Relaxed crystal structures

La5Sb4S (I4/m), relaxed in r2SCAN:
{"group": "I4/m", "cell": {"a": 10.168, "c": 6.461}, "sites": [["La", "2a", 0, 0, 0], ["La", "8h", 0.2093, 0.4024, 0], ["Sb", "8h", 0.0965, 0.6998, 0], ["S", "2b", 0, 0, 0.5]]}

La5Sb4S (R-3m), relaxed in r2SCAN:
{"group": "R-3m", "cell": {"a": 4.556, "c": 55.464}, "sites": [["S", "3a", 0, 0, 0], ["La", "3b", 0, 0, 0.5], ["La", "6c", 0, 0, 0.0976], ["La", "6c", 0, 0, 0.3042], ["Sb", "6c", 0, 0, 0.2014], ["Sb", "6c", 0, 0, 0.3959]]}

La3Sb2S (P-3m1), relaxed in r2SCAN:
{"group": "P-3m1", "cell": {"a": 4.492, "c": 10.946}, "sites": [["La", "1a", 0, 0, 0], ["La", "2d", "1/3", "2/3", 0.3511], ["Sb", "2d", "1/3", "2/3", 0.8223], ["S", "1b", 0, 0, 0.5]]}
